Relaxed structures from a DFT study of these cases:
- a 2-atom Co cluster on monolayer WS2
- a single Co adatom on monolayer WS2
- a 3-atom Co cluster on monolayer WS2
- a 4-atom Co cluster on monolayer WS2
- a 5-atom Co cluster on monolayer WS2
- a 6-atom Co cluster on monolayer WS2

They can include metastable forms and reference structures, such as a clean host or a free molecule. Learned potentials proposed many of the starting structures, and made any amorphous part.

A slab (CoS32W16, net moment 1 μB), relaxed in r2SCAN+rVV10:
49
Lattice="12.6804 0 0 6.3402 10.9816 0 0 0 21.6" pbc="T T F"
S 1.58 0.918 1.99
S 4.757 0.916 1.988
S 7.924 0.918 1.992
S 11.094 0.92 1.994
S 3.165 3.657 1.994
S 6.333 3.666 2.009
S 9.504 3.664 1.999
S 12.675 3.658 1.994
S 4.77 6.398 2.02
S 7.918 6.409 2.009
S 11.092 6.405 1.992
S 14.272 6.402 1.991
S 9.511 9.149 1.989
S 12.684 9.149 1.992
S 15.858 9.148 1.993
S 6.34 9.157 1.994
W 3.17 0.001 3.549
W 9.51 0 3.553
W 12.68 0.005 3.56
W 4.739 2.739 3.562
W 7.926 2.745 3.564
W 11.091 2.748 3.562
W 14.261 2.744 3.56
W 3.165 5.469 3.56
W 6.36 5.48 3.562
W 9.511 5.491 3.565
W 12.681 5.491 3.551
W 11.097 8.236 3.554
W 14.271 8.233 3.554
W 4.771 8.251 3.561
W 7.924 8.253 3.563
W 12.681 10.98 3.553
S 1.587 0.914 5.119
S 4.75 0.903 5.118
S 7.927 0.906 5.118
S 11.091 0.917 5.12
S 3.162 3.653 5.129
S 9.505 3.663 5.13
S 12.677 3.663 5.119
S 11.105 6.407 5.117
S 14.261 6.402 5.116
S 12.684 9.149 5.115
S 6.343 9.162 5.13
S 9.518 9.163 5.118
S 15.851 9.157 5.117
S 6.325 3.581 5.188
S 4.704 6.435 5.177
S 7.988 6.46 5.189
Co 6.398 5.463 6.105

A slab (CoS32W16, net moment 1 μB), relaxed in PBEsol:
49
Lattice="12.5852 0 0 6.2926 10.8991 0 0 0 21.4378" pbc="T T F"
S 1.569 0.91 1.96
S 4.722 0.907 1.959
S 7.865 0.91 1.963
S 11.01 0.914 1.964
S 3.139 3.63 1.961
S 6.287 3.639 1.975
S 9.432 3.637 1.969
S 12.579 3.632 1.964
S 4.733 6.349 1.984
S 7.859 6.359 1.975
S 11.011 6.358 1.963
S 14.166 6.355 1.964
S 6.291 9.089 1.961
S 9.442 9.081 1.959
S 12.591 9.08 1.965
S 15.738 9.078 1.964
W 3.146 0 3.523
W 6.294 -0.001 3.529
W 9.44 -0.001 3.527
W 12.584 0.004 3.532
W 4.702 2.721 3.532
W 7.865 2.724 3.538
W 11.007 2.728 3.535
W 14.153 2.723 3.532
W 3.145 5.427 3.534
W 6.307 5.442 3.529
W 12.586 5.449 3.527
W 9.44 5.451 3.538
W 4.738 8.186 3.534
W 7.861 8.19 3.532
W 11.014 8.174 3.529
W 14.166 8.17 3.532
S 1.574 0.907 5.096
S 4.714 0.9 5.093
S 7.869 0.901 5.096
S 11.009 0.91 5.097
S 3.14 3.624 5.106
S 9.432 3.638 5.106
S 12.581 3.635 5.098
S 11.021 6.359 5.097
S 14.157 6.352 5.096
S 6.297 9.091 5.106
S 9.444 9.092 5.094
S 12.589 9.081 5.094
S 15.736 9.087 5.096
S 6.274 3.556 5.159
S 4.669 6.386 5.162
S 7.924 6.412 5.159
Co 6.334 5.428 6.064

A slab (CoS32W16, net moment 1 μB), relaxed in rev-vdW-DF2:
49
Lattice="12.6932 0 0 6.3466 10.9926 0 0 0 21.6218" pbc="T T F"
S 1.583 0.918 1.981
S 4.762 0.915 1.981
S 7.932 0.918 1.985
S 11.104 0.921 1.985
S 3.166 3.662 1.983
S 6.342 3.671 2
S 9.513 3.668 1.991
S 12.687 3.664 1.985
S 4.774 6.404 2.009
S 7.926 6.413 1.999
S 11.105 6.413 1.984
S 14.287 6.409 1.986
S 6.345 9.166 1.983
S 9.523 9.159 1.981
S 12.698 9.158 1.986
S 15.873 9.155 1.985
W 3.173 0 3.554
W 6.348 -0.001 3.559
W 9.521 -0.001 3.557
W 12.692 0.005 3.561
W 4.743 2.743 3.562
W 7.934 2.748 3.569
W 14.275 2.746 3.561
W 11.101 2.751 3.565
W 3.17 5.473 3.564
W 6.363 5.488 3.563
W 9.521 5.497 3.569
W 12.694 5.496 3.557
W 11.108 8.244 3.559
W 14.287 8.241 3.561
W 4.778 8.257 3.564
W 7.93 8.261 3.563
S 1.587 0.916 5.134
S 4.754 0.907 5.133
S 7.937 0.908 5.135
S 11.104 0.918 5.135
S 3.165 3.654 5.144
S 9.515 3.667 5.145
S 12.69 3.666 5.135
S 11.116 6.414 5.135
S 14.277 6.407 5.134
S 6.351 9.171 5.144
S 9.526 9.17 5.133
S 12.697 9.159 5.133
S 15.87 9.166 5.134
S 6.328 3.584 5.2
S 4.709 6.441 5.199
S 7.995 6.468 5.201
Co 6.395 5.472 6.124

A slab (Co2S32W16, net moment 2 μB), relaxed in r2SCAN+rVV10:
50
Lattice="12.6804 0 0 6.3402 10.9816 0 0 0 21.6" pbc="T T F"
S 1.593 0.909 2.009
S 4.755 0.923 1.993
S 7.914 0.906 2.014
S 11.095 0.908 2.008
S 9.509 3.647 2.002
S 12.681 3.649 2.001
S 3.152 3.672 1.974
S 6.36 3.67 1.973
S 4.757 6.418 1.982
S 7.933 6.412 1.987
S 11.095 6.395 1.987
S 14.258 6.416 1.987
S 9.514 9.147 1.995
S 6.34 9.155 1.996
S 12.674 9.155 2.008
S 15.852 9.156 1.997
W 4.757 2.795 3.528
W 6.343 5.498 3.543
W 15.849 5.501 3.542
W 9.528 10.963 3.538
W 1.598 2.75 3.564
W 7.914 2.748 3.567
W 11.096 2.738 3.568
W 9.51 5.486 3.554
W 12.681 5.488 3.554
W 4.757 8.238 3.56
W 7.917 8.239 3.56
W 11.088 8.22 3.561
W 14.279 8.242 3.56
W 6.341 10.967 3.568
W 12.658 10.976 3.55
W 15.852 10.967 3.571
S 11.098 0.909 5.131
S 3.174 3.687 5.11
S 6.336 3.684 5.114
S 9.507 3.66 5.122
S 12.686 3.66 5.121
S 4.756 6.405 5.109
S 7.921 6.402 5.113
S 11.094 6.383 5.119
S 14.271 6.403 5.112
S 6.34 9.144 5.132
S 15.855 9.143 5.133
S 1.589 0.91 5.16
S 7.928 0.911 5.161
S 4.737 1.07 5.19
S 9.52 9.08 5.186
S 12.667 9.072 5.178
Co 9.668 10.944 6.129
Co 12.515 10.961 6.173

A slab (Co2S32W16, net moment 4 μB), relaxed in r2SCAN+rVV10:
50
Lattice="12.6804 0 0 6.3402 10.9816 0 0 0 21.6" pbc="T T F"
S 1.587 0.916 1.992
S 4.755 0.914 1.989
S 7.924 0.916 1.992
S 11.095 0.941 2.024
S 9.528 3.649 2.024
S 12.662 3.649 2.024
S 3.164 3.657 1.994
S 6.346 3.657 1.994
S 4.755 6.404 1.993
S 7.93 6.401 1.993
S 11.096 6.402 1.994
S 14.261 6.401 1.993
S 6.339 9.157 1.99
S 9.51 9.155 1.987
S 12.681 9.154 1.987
S 15.851 9.157 1.991
W 7.927 8.237 3.549
W 14.264 8.237 3.549
W 0.014 0.004 3.558
W 3.172 -0.001 3.556
W 6.338 -0.001 3.555
W 9.496 0.004 3.559
W 1.588 2.729 3.562
W 4.755 2.743 3.552
W 7.922 2.729 3.563
W 11.095 2.748 3.607
W 3.168 5.489 3.556
W 6.342 5.489 3.555
W 9.521 5.501 3.563
W 12.671 5.501 3.564
W 11.095 8.239 3.551
W 17.435 8.239 3.553
S 1.592 0.907 5.131
S 4.755 0.913 5.117
S 7.917 0.907 5.132
S 3.178 3.658 5.117
S 6.332 3.659 5.117
S 4.755 6.407 5.114
S 7.921 6.416 5.117
S 11.095 6.42 5.129
S 14.27 6.416 5.117
S 6.346 9.146 5.115
S 15.845 9.145 5.115
S 9.512 9.15 5.115
S 12.678 9.151 5.115
S 11.096 0.844 5.178
S 9.452 3.696 5.176
S 12.741 3.696 5.179
Co 11.097 2.748 6.29
Co 11.072 2.865 8.475

A slab (Co2S32W16, net moment 4 μB), relaxed in r2SCAN+rVV10:
50
Lattice="12.6804 0 0 6.3402 10.9816 0 0 0 21.6" pbc="T T F"
S 7.918 0.911 1.9
S 11.117 0.918 1.902
S 6.32 3.665 1.93
S 9.524 3.678 1.902
S 12.7 3.672 1.948
S 15.844 9.132 1.93
S 1.592 0.913 1.957
S 4.779 0.902 1.987
S 3.182 3.659 1.967
S 4.755 6.406 1.962
S 7.919 6.403 1.957
S 11.097 6.413 1.957
S 14.27 6.417 1.967
S 6.335 9.147 1.957
S 9.507 9.149 1.958
S 12.681 9.178 1.987
W 9.51 0.025 3.437
W 7.946 2.732 3.437
W 6.408 0.039 3.539
W 12.671 0.004 3.508
W 1.591 2.744 3.52
W 4.771 2.743 3.534
W 11.092 2.744 3.478
W 3.174 5.493 3.527
W 6.341 5.481 3.52
W 9.509 5.481 3.508
W 12.682 5.496 3.52
W 7.921 8.233 3.521
W 11.08 8.237 3.527
W 17.427 8.242 3.52
W 14.271 8.251 3.534
W 9.503 10.968 3.527
S 11.04 0.93 5.047
S 9.495 3.605 5.047
S 1.568 0.914 5.081
S 4.746 0.909 5.097
S 6.391 3.612 5.062
S 3.172 3.662 5.088
S 12.668 3.653 5.065
S 4.758 6.408 5.088
S 7.926 6.395 5.078
S 11.086 6.392 5.081
S 14.268 6.407 5.088
S 9.497 9.144 5.093
S 12.671 9.146 5.097
S 6.331 9.157 5.078
S 15.834 9.22 5.062
Co 8.174 1.058 5.375
Co 6.372 0.019 6.36
S 7.904 0.903 7.515

A slab (Co2S32W16, net moment 2 μB), relaxed in PBEsol:
50
Lattice="12.5852 0 0 6.2926 10.8991 0 0 0 21.4378" pbc="T T F"
S 3.125 3.643 1.943
S 6.314 3.642 1.943
S 1.579 0.901 1.977
S 4.719 0.915 1.959
S 7.861 0.901 1.976
S 11.012 0.902 1.981
S 9.439 3.62 1.974
S 12.585 3.62 1.974
S 11.012 6.346 1.955
S 4.72 6.37 1.953
S 7.873 6.364 1.957
S 14.151 6.365 1.957
S 6.29 9.088 1.966
S 9.442 9.08 1.964
S 12.581 9.082 1.965
S 15.734 9.087 1.966
W 1.586 2.725 3.541
W 7.854 2.725 3.541
W 11.012 2.717 3.545
W 4.719 2.773 3.504
W 9.439 5.446 3.528
W 12.585 5.447 3.528
W 6.295 5.457 3.517
W 15.729 5.458 3.517
W 4.72 8.176 3.536
W 7.855 8.179 3.533
W 11.011 8.164 3.529
W 14.169 8.18 3.533
W 6.295 10.885 3.546
W 9.453 10.885 3.51
W 12.571 10.887 3.509
W 15.73 10.885 3.545
S 1.579 0.902 5.143
S 7.86 0.901 5.142
S 11.012 0.901 5.111
S 9.434 3.634 5.101
S 12.591 3.634 5.101
S 3.152 3.656 5.092
S 6.287 3.655 5.091
S 11.012 6.341 5.095
S 4.72 6.356 5.089
S 7.861 6.355 5.091
S 14.164 6.356 5.091
S 6.293 9.075 5.112
S 15.732 9.075 5.111
S 4.718 1.069 5.157
S 9.451 9.01 5.154
S 12.571 9.011 5.155
Co 9.595 10.874 6.088
Co 12.427 10.875 6.093

A slab (Co2S32W16, net moment 2 μB), relaxed in rev-vdW-DF2:
50
Lattice="12.6932 0 0 6.3466 10.9926 0 0 0 21.6218" pbc="T T F"
S 1.594 0.909 2
S 4.76 0.922 1.987
S 7.926 0.908 2
S 11.107 0.91 2
S 3.154 3.674 1.965
S 6.366 3.673 1.965
S 9.52 3.651 1.994
S 12.694 3.652 1.994
S 4.76 6.424 1.973
S 7.941 6.418 1.978
S 11.106 6.401 1.978
S 14.272 6.42 1.978
S 6.345 9.165 1.986
S 9.524 9.159 1.989
S 12.688 9.161 1.991
S 15.868 9.165 1.986
W 4.76 2.797 3.536
W 6.349 5.504 3.547
W 15.865 5.505 3.547
W 9.533 10.979 3.546
W 12.679 10.98 3.546
W 7.922 2.749 3.57
W 11.107 2.741 3.572
W 1.599 2.75 3.57
W 9.52 5.492 3.558
W 12.694 5.493 3.558
W 4.76 8.246 3.564
W 7.921 8.248 3.562
W 11.106 8.233 3.562
W 14.291 8.25 3.563
W 6.348 10.979 3.573
W 15.866 10.978 3.573
S 11.107 0.909 5.148
S 3.177 3.689 5.13
S 6.343 3.688 5.13
S 9.516 3.664 5.139
S 12.698 3.664 5.139
S 4.76 6.411 5.126
S 7.928 6.409 5.129
S 11.106 6.393 5.134
S 14.285 6.41 5.129
S 6.345 9.153 5.148
S 15.869 9.153 5.148
S 1.587 0.912 5.181
S 7.933 0.911 5.18
S 4.758 1.077 5.204
S 9.53 9.085 5.195
S 12.682 9.086 5.196
Co 9.679 10.965 6.153
Co 12.53 10.965 6.157

A slab (Co2S32W16, net moment 4 μB), relaxed in PBEsol:
50
Lattice="12.5852 0 0 6.2926 10.8991 0 0 0 21.4378" pbc="T T F"
S 1.572 0.909 1.962
S 4.72 0.909 1.959
S 7.866 0.908 1.962
S 11.012 0.924 1.984
S 3.143 3.632 1.964
S 6.296 3.632 1.964
S 9.451 3.626 1.982
S 12.573 3.625 1.983
S 4.72 6.357 1.967
S 7.868 6.353 1.964
S 11.012 6.359 1.964
S 14.156 6.353 1.964
S 6.291 9.088 1.963
S 9.443 9.081 1.959
S 12.582 9.082 1.96
S 15.733 9.088 1.963
W 0.011 0.004 3.535
W 6.291 -0.001 3.529
W 9.428 0.005 3.535
W 1.575 2.713 3.534
W 4.719 2.723 3.527
W 7.864 2.713 3.534
W 3.144 5.448 3.532
W 6.295 5.448 3.532
W 9.447 5.455 3.534
W 12.577 5.455 3.534
W 7.867 8.175 3.524
W 11.012 8.176 3.533
W 14.157 8.175 3.524
W 17.305 8.177 3.53
W 9.441 10.898 3.527
W 11.011 2.726 3.556
S 1.582 0.903 5.106
S 4.719 0.906 5.095
S 7.858 0.904 5.106
S 11.012 0.862 5.149
S 3.152 3.63 5.097
S 6.287 3.63 5.097
S 4.719 6.359 5.095
S 7.865 6.366 5.096
S 11.012 6.364 5.106
S 14.159 6.365 5.096
S 6.298 9.078 5.096
S 9.437 9.085 5.095
S 12.588 9.084 5.096
S 15.726 9.078 5.096
S 9.394 3.658 5.151
S 12.629 3.658 5.151
Co 11.011 2.73 6.244
Co 11.005 2.757 8.302

A slab (Co2S32W16, net moment 4 μB), relaxed in rev-vdW-DF2:
50
Lattice="12.6932 0 0 6.3466 10.9926 0 0 0 21.6218" pbc="T T F"
S 1.585 0.917 1.983
S 4.761 0.917 1.98
S 7.933 0.916 1.983
S 11.107 0.933 2.007
S 3.17 3.663 1.987
S 6.35 3.663 1.987
S 9.534 3.656 2.006
S 12.679 3.655 2.006
S 4.76 6.411 1.989
S 7.935 6.407 1.985
S 11.107 6.415 1.985
S 14.278 6.407 1.985
S 6.345 9.166 1.985
S 9.524 9.159 1.981
S 12.69 9.16 1.981
S 15.868 9.166 1.985
W 0.012 0.004 3.564
W 6.345 -0.001 3.558
W 9.508 0.005 3.564
W 1.589 2.736 3.564
W 4.76 2.746 3.558
W 7.931 2.736 3.564
W 11.106 2.75 3.591
W 6.349 5.495 3.563
W 9.529 5.503 3.564
W 12.684 5.503 3.563
W 15.864 5.495 3.563
W 7.935 8.245 3.554
W 11.107 8.247 3.563
W 14.278 8.245 3.554
W 17.453 8.248 3.56
W 9.522 10.991 3.556
S 1.597 0.91 5.145
S 4.759 0.913 5.133
S 7.925 0.911 5.145
S 3.178 3.661 5.136
S 6.342 3.661 5.136
S 4.76 6.414 5.134
S 7.933 6.42 5.135
S 11.107 6.419 5.144
S 14.28 6.42 5.135
S 6.352 9.155 5.134
S 9.518 9.163 5.133
S 12.695 9.162 5.134
S 15.861 9.156 5.134
S 11.107 0.867 5.187
S 9.472 3.691 5.189
S 12.74 3.691 5.189
Co 11.105 2.755 6.317
Co 11.095 2.785 8.393

A slab (Co3S32W16, net moment 5 μB), relaxed in r2SCAN+rVV10:
51
Lattice="12.6804 0 0 6.3402 10.9816 0 0 0 21.6" pbc="T T F"
S 1.603 0.921 2.014
S 4.766 0.921 2.033
S 7.913 0.911 2.007
S 11.096 0.903 1.988
S 12.685 3.623 1.964
S 3.18 3.662 2.023
S 6.331 3.652 2.007
S 9.497 3.653 1.982
S 4.76 6.412 1.995
S 7.915 6.412 1.988
S 11.065 6.429 1.964
S 14.263 6.404 1.976
S 6.354 9.159 1.995
S 9.524 9.164 2.014
S 12.686 9.159 2.023
S 15.859 9.152 1.995
W 11.089 2.738 3.538
W 9.501 5.489 3.538
W 12.631 5.462 3.495
W 15.85 5.503 3.543
W 14.275 8.23 3.542
W 0.004 0.004 3.56
W 3.178 0.004 3.586
W 6.351 0.004 3.592
W 9.503 0.009 3.555
W 7.924 2.744 3.564
W 4.764 2.753 3.592
W 14.261 2.753 3.573
W 6.345 5.479 3.555
W 4.764 8.241 3.559
W 7.931 8.238 3.56
W 11.099 8.229 3.573
S 1.581 0.922 5.133
S 7.939 0.923 5.139
S 11.095 0.923 5.113
S 6.355 3.668 5.139
S 9.515 3.663 5.106
S 12.655 3.664 5.101
S 14.143 6.336 5.088
S 4.795 6.434 5.145
S 7.932 6.401 5.113
S 11.085 6.382 5.101
S 9.514 9.145 5.133
S 6.356 9.16 5.12
S 15.895 9.171 5.143
S 4.761 0.919 5.154
S 3.165 3.685 5.187
S 12.699 9.135 5.186
Co 15.748 5.776 6.276
Co 14.465 8.003 6.28
Co 15.491 7.109 8.104

A slab (Co3S32W16, net moment 5 μB), relaxed in r2SCAN+rVV10:
51
Lattice="12.6804 0 0 6.3402 10.9816 0 0 0 21.6" pbc="T T F"
S 1.592 0.921 1.997
S 4.754 0.922 2.004
S 7.924 0.906 1.982
S 11.096 0.916 1.981
S 3.174 3.656 2.005
S 6.331 3.655 2.001
S 9.516 3.683 2.002
S 12.689 3.667 1.999
S 4.747 6.407 1.985
S 7.945 6.403 1.999
S 11.085 6.401 2.025
S 14.255 6.401 2.007
S 12.673 9.144 2.006
S 15.844 9.146 1.993
S 6.341 9.153 1.982
S 9.522 9.158 1.997
W 0 0.001 3.545
W 9.51 -0.001 3.548
W 7.926 2.734 3.537
W 11.109 2.744 3.545
W 6.336 5.491 3.535
W 4.756 8.236 3.549
W 7.936 8.254 3.543
W 3.171 0.003 3.565
W 6.34 0 3.559
W 1.587 2.746 3.566
W 4.748 2.741 3.578
W 3.169 5.489 3.56
W 9.508 5.492 3.579
W 12.675 5.476 3.574
W 11.081 8.241 3.576
W 14.261 8.233 3.564
S 1.58 0.913 5.12
S 4.757 0.91 5.13
S 7.928 0.913 5.112
S 11.101 0.91 5.108
S 12.676 3.649 5.132
S 3.166 3.663 5.131
S 6.374 3.676 5.124
S 4.758 6.407 5.11
S 14.269 6.403 5.125
S 6.34 9.161 5.107
S 9.501 9.158 5.131
S 12.682 9.158 5.126
S 15.856 9.153 5.112
S 9.509 3.581 5.175
S 7.869 6.447 5.155
S 11.125 6.43 5.205
Co 9.481 5.444 6.187
Co 7.512 4.337 7.006
Co 9.109 5.301 8.369

A slab (Co3S32W16, net moment 3 μB), relaxed in r2SCAN+rVV10:
51
Lattice="12.6804 0 0 6.3402 10.9816 0 0 0 21.6" pbc="T T F"
S 1.583 0.915 1.99
S 4.757 0.913 1.99
S 7.932 0.932 1.975
S 11.088 0.932 1.975
S 3.171 3.663 1.99
S 6.337 3.659 2.01
S 9.51 3.665 2.018
S 12.683 3.659 2.011
S 4.773 6.404 1.976
S 7.929 6.404 2.018
S 11.092 6.404 2.019
S 14.247 6.404 1.975
S 6.351 9.136 1.975
S 12.67 9.136 1.976
S 9.51 9.155 2.011
S 15.85 9.151 1.966
W 3.169 0.025 3.538
W 1.607 2.734 3.538
W 4.735 2.732 3.538
W 15.851 5.531 3.538
W 14.267 8.237 3.536
W 17.435 8.237 3.536
W 12.715 10.961 3.538
W 15.85 10.98 3.536
W 18.986 10.961 3.538
W 7.924 2.732 3.572
W 11.097 2.732 3.572
W 6.329 5.496 3.572
W 9.51 5.491 3.584
W 12.693 5.496 3.572
W 7.914 8.244 3.572
W 11.106 8.244 3.572
S 7.943 0.896 5.115
S 11.078 0.896 5.115
S 9.51 3.651 5.136
S 4.748 6.431 5.115
S 7.917 6.41 5.136
S 11.103 6.41 5.136
S 14.273 6.43 5.116
S 6.315 9.146 5.115
S 12.706 9.146 5.115
S 15.851 9.151 5.095
S 1.459 0.844 5.202
S 4.88 0.843 5.202
S 6.324 3.651 5.156
S 12.697 3.651 5.156
S 3.171 3.804 5.201
S 9.51 9.171 5.156
Co 3.169 0.234 6.156
Co 1.786 2.629 6.156
Co 4.556 2.63 6.157

A slab (Co3S32W16, net moment 3 μB), relaxed in r2SCAN+rVV10:
51
Lattice="12.6804 0 0 6.3402 10.9816 0 0 0 21.6" pbc="T T F"
S 1.575 0.911 1.983
S 4.763 0.909 1.983
S 7.935 0.93 1.987
S 11.085 0.929 1.988
S 3.172 3.671 1.983
S 6.362 3.674 1.999
S 9.51 3.666 2.019
S 12.658 3.673 1.999
S 4.773 6.407 1.988
S 7.93 6.403 2.019
S 11.091 6.403 2.019
S 14.248 6.407 1.987
S 6.348 9.136 1.987
S 9.51 9.126 1.999
S 12.673 9.135 1.988
S 15.85 9.151 1.987
W 4.764 2.749 3.516
W 14.258 2.752 3.516
W 15.85 5.515 3.547
W 9.509 10.972 3.516
W 12.702 10.969 3.547
W 19 10.969 3.547
W 9.51 0.001 3.552
W 7.925 2.739 3.574
W 11.095 2.739 3.574
W 6.335 5.494 3.574
W 9.51 5.491 3.586
W 12.686 5.494 3.574
W 4.757 8.236 3.552
W 7.92 8.239 3.574
W 11.101 8.239 3.574
W 14.265 8.235 3.552
S 7.932 0.905 5.123
S 11.088 0.905 5.123
S 9.51 3.653 5.139
S 4.75 6.418 5.123
S 7.919 6.409 5.139
S 11.101 6.409 5.139
S 14.271 6.417 5.123
S 12.693 9.15 5.123
S 6.328 9.15 5.123
S 15.851 9.151 5.111
S 1.504 0.869 5.159
S 4.835 0.868 5.159
S 6.326 3.652 5.154
S 12.695 3.652 5.154
S 3.171 3.754 5.159
S 9.511 9.168 5.154
Co 3.169 0.199 6.171
Co 1.758 2.647 6.171
Co 4.583 2.645 6.17

A slab (Co3S32W16, net moment 5 μB), relaxed in r2SCAN+rVV10:
51
Lattice="12.6804 0 0 6.3402 10.9816 0 0 0 21.6" pbc="T T F"
S 1.588 0.917 1.974
S 4.785 0.938 1.963
S 7.934 0.922 1.987
S 11.087 0.925 1.992
S 3.162 3.668 2.022
S 6.327 3.673 2.012
S 9.5 3.669 1.993
S 12.678 3.661 1.998
S 4.744 6.409 2.032
S 7.909 6.409 2.013
S 11.097 6.394 1.986
S 14.278 6.405 2.006
S 6.332 9.144 2.014
S 9.506 9.116 1.965
S 12.694 9.145 1.982
S 15.86 9.143 2.004
W 6.348 0.001 3.54
W 12.675 0.004 3.533
W 14.254 2.737 3.547
W 11.101 8.229 3.539
W 9.559 10.958 3.499
W 4.75 2.736 3.572
W 7.92 2.748 3.559
W 11.088 2.753 3.559
W 6.333 5.494 3.586
W 9.507 5.495 3.56
W 12.689 5.5 3.555
W 15.834 5.495 3.591
W 7.927 8.243 3.573
W 14.268 8.238 3.565
W 17.43 8.244 3.59
W 15.845 10.974 3.556
S 1.7 0.834 5.092
S 4.765 0.893 5.106
S 7.919 0.912 5.114
S 11.059 0.941 5.14
S 6.337 3.652 5.133
S 9.496 3.669 5.121
S 7.931 6.412 5.134
S 11.098 6.414 5.115
S 14.251 6.416 5.141
S 9.536 9.153 5.101
S 12.675 9.155 5.107
S 15.839 9.161 5.139
S 3.156 3.644 5.186
S 12.63 3.685 5.162
S 4.749 6.409 5.152
S 6.346 9.176 5.179
Co 12.767 0.269 6.268
Co 14.094 2.525 6.254
Co 13.071 1.589 8.094

A slab (Co3S32W16, net moment 7 μB), relaxed in r2SCAN+rVV10:
51
Lattice="12.6804 0 0 6.3402 10.9816 0 0 0 21.6" pbc="T T F"
S 1.573 0.886 1.912
S 11.078 0.909 1.948
S 3.158 3.661 1.924
S 6.327 3.655 1.947
S 12.664 3.658 1.921
S 4.767 6.42 1.922
S 7.935 6.407 1.938
S 11.102 6.405 1.945
S 14.278 6.402 1.939
S 9.517 9.149 1.941
S 6.33 9.152 1.947
S 4.751 0.943 1.955
S 7.916 0.917 1.964
S 9.499 3.647 1.955
S 12.691 9.164 1.961
S 15.845 9.156 1.955
W 1.582 2.71 3.438
W 3.155 0.008 3.497
W 6.34 0.018 3.527
W 9.503 0 3.528
W 12.668 0.005 3.504
W 7.911 2.737 3.526
W 11.097 2.73 3.506
W 4.713 2.804 3.5
W 3.228 5.473 3.464
W 6.339 5.499 3.499
W 9.515 5.487 3.506
W 12.695 5.474 3.497
W 7.926 8.238 3.502
W 11.102 8.237 3.51
W 14.282 8.235 3.516
W 17.425 8.237 3.513
S 1.604 0.907 5.079
S 4.71 0.942 5.079
S 7.918 0.918 5.097
S 11.095 0.914 5.082
S 6.323 3.702 5.096
S 9.514 3.659 5.072
S 12.713 3.664 5.063
S 4.79 6.39 5.095
S 7.937 6.411 5.062
S 11.105 6.401 5.06
S 14.287 6.356 5.061
S 12.683 9.15 5.077
S 15.85 9.148 5.088
S 6.34 9.153 5.067
S 9.512 9.15 5.061
Co 1.96 2.939 6.047
Co 4.419 2.958 6.094
Co 3.206 5.077 6.063
S 3.16 3.662 7.748

A slab (Co3S32W16, net moment 3 μB), relaxed in PBEsol:
51
Lattice="12.5852 0 0 6.2926 10.8991 0 0 0 21.4378" pbc="T T F"
S 1.568 0.906 1.948
S 4.724 0.905 1.948
S 7.876 0.93 1.946
S 11.002 0.929 1.946
S 3.147 3.639 1.949
S 4.743 6.356 1.946
S 14.135 6.356 1.946
S 6.306 9.063 1.946
S 12.572 9.063 1.946
S 15.732 9.083 1.938
S 6.298 3.636 1.976
S 9.439 3.639 1.996
S 12.579 3.636 1.976
S 7.871 6.355 1.996
S 11.007 6.355 1.996
S 9.439 9.076 1.976
W 3.146 0.016 3.496
W 1.587 2.717 3.496
W 4.706 2.716 3.496
W 15.731 5.488 3.509
W 14.16 8.175 3.512
W 17.304 8.175 3.512
W 12.619 10.88 3.509
W 15.731 10.898 3.512
W 18.844 10.88 3.509
W 7.862 2.714 3.552
W 11.016 2.714 3.552
W 9.439 5.45 3.568
W 6.282 5.452 3.552
W 12.596 5.451 3.552
W 7.859 8.183 3.552
W 11.019 8.183 3.552
S 7.88 0.887 5.095
S 10.998 0.887 5.095
S 6.264 3.616 5.143
S 9.439 3.622 5.121
S 12.614 3.616 5.143
S 4.708 6.381 5.095
S 7.856 6.364 5.121
S 11.022 6.364 5.121
S 14.17 6.38 5.095
S 6.268 9.081 5.095
S 9.439 9.116 5.143
S 12.611 9.081 5.095
S 15.732 9.083 5.076
S 1.451 0.838 5.155
S 4.842 0.837 5.155
S 3.147 3.774 5.155
Co 3.146 0.23 6.099
Co 1.773 2.61 6.099
Co 4.52 2.609 6.099

A slab (Co3S32W16, net moment 3 μB), relaxed in rev-vdW-DF2:
51
Lattice="12.6932 0 0 6.3466 10.9926 0 0 0 21.6218" pbc="T T F"
S 1.584 0.916 1.978
S 4.762 0.914 1.978
S 7.941 0.934 1.967
S 11.098 0.934 1.968
S 3.174 3.667 1.978
S 6.349 3.665 1.998
S 9.52 3.669 2.012
S 12.691 3.666 1.998
S 4.78 6.411 1.968
S 7.937 6.41 2.012
S 11.103 6.41 2.012
S 14.26 6.41 1.967
S 6.358 9.144 1.967
S 12.682 9.144 1.968
S 9.52 9.158 1.998
S 15.867 9.161 1.958
W 3.172 0.015 3.534
W 1.6 2.742 3.534
W 4.748 2.739 3.534
W 15.866 5.535 3.543
W 14.282 8.245 3.541
W 17.452 8.246 3.542
W 12.727 10.973 3.543
W 15.866 10.991 3.541
W 19.006 10.973 3.543
W 7.931 2.738 3.578
W 11.109 2.737 3.578
W 6.336 5.5 3.578
W 9.52 5.496 3.591
W 12.703 5.5 3.578
W 7.925 8.252 3.578
W 11.115 8.252 3.578
S 7.95 0.897 5.132
S 11.09 0.897 5.132
S 4.752 6.437 5.132
S 14.288 6.436 5.133
S 6.322 9.156 5.133
S 12.719 9.155 5.132
S 15.866 9.161 5.114
S 1.462 0.844 5.206
S 4.885 0.843 5.206
S 6.326 3.652 5.178
S 9.52 3.655 5.155
S 12.714 3.652 5.178
S 3.173 3.809 5.207
S 7.925 6.417 5.155
S 11.115 6.417 5.155
S 9.52 9.184 5.178
Co 3.173 0.233 6.165
Co 1.788 2.632 6.165
Co 4.558 2.631 6.164
